Relaxed crystal structures

Na6(SO4)2ClF (Fm-3m), relaxed in r2SCAN:
{"group": "Fm-3m", "cell": {"a": 10.037}, "sites": [["Na", "24e", 0.2782, 0, 0], ["S", "8c", 0.25, 0.25, 0.25], ["Cl", "4a", 0, 0, 0], ["O", "32f", 0.3353, 0.3353, 0.3353], ["F", "4b", 0.5, 0.5, 0.5]]}

K6Si2OS6 (P21/c), relaxed in r2SCAN:
{"group": "P2_1/c", "cell": {"a": 8.722, "b": 11.73, "c": 8.356, "beta": 111.88}, "sites": [["K", "4e", 0.0462, 0.2213, 0.6963], ["K", "4e", 0.2715, 0.5626, 0.2818], ["K", "4e", 0.4943, 0.172, 0.4893], ["Si", "4e", 0.1845, 0.5108, 0.6496], ["O", "2a", 0, 0, 0], ["S", "4e", 0.1641, 0.0222, 0.3903], ["S", "4e", 0.2588, 0.6807, 0.6297], ["S", "4e", 0.3291, 0.1152, 0.0888]]}

RbBS3 (P21/c), relaxed in r2SCAN:
{"group": "P2_1/c", "cell": {"a": 7.128, "b": 11.925, "c": 5.83, "beta": 105.04}, "sites": [["Rb", "4e", 0.2412, 0.0802, 0.2976], ["B", "4e", 0.2084, 0.7317, 0.1839], ["S", "4e", 0.0557, 0.6962, 0.8731], ["S", "4e", 0.31, 0.5972, 0.348], ["S", "4e", 0.4337, 0.6772, 0.6689]]}

Rb2S5 (P212121), relaxed in r2SCAN:
{"group": "P2_12_12_1", "cell": {"a": 6.676, "b": 6.905, "c": 17.8}, "sites": [["Rb", "4a", 0.0811, 0.2456, 0.1635], ["Rb", "4a", 0.1149, 0.418, 0.5142], ["S", "4a", 0.0435, 0.7496, 0.1557], ["S", "4a", 0.0616, 0.6191, 0.8071], ["S", "4a", 0.0723, 0.3759, 0.876], ["S", "4a", 0.0847, 0.919, 0.5263], ["S", "4a", 0.2488, 0.832, 0.8516]]}
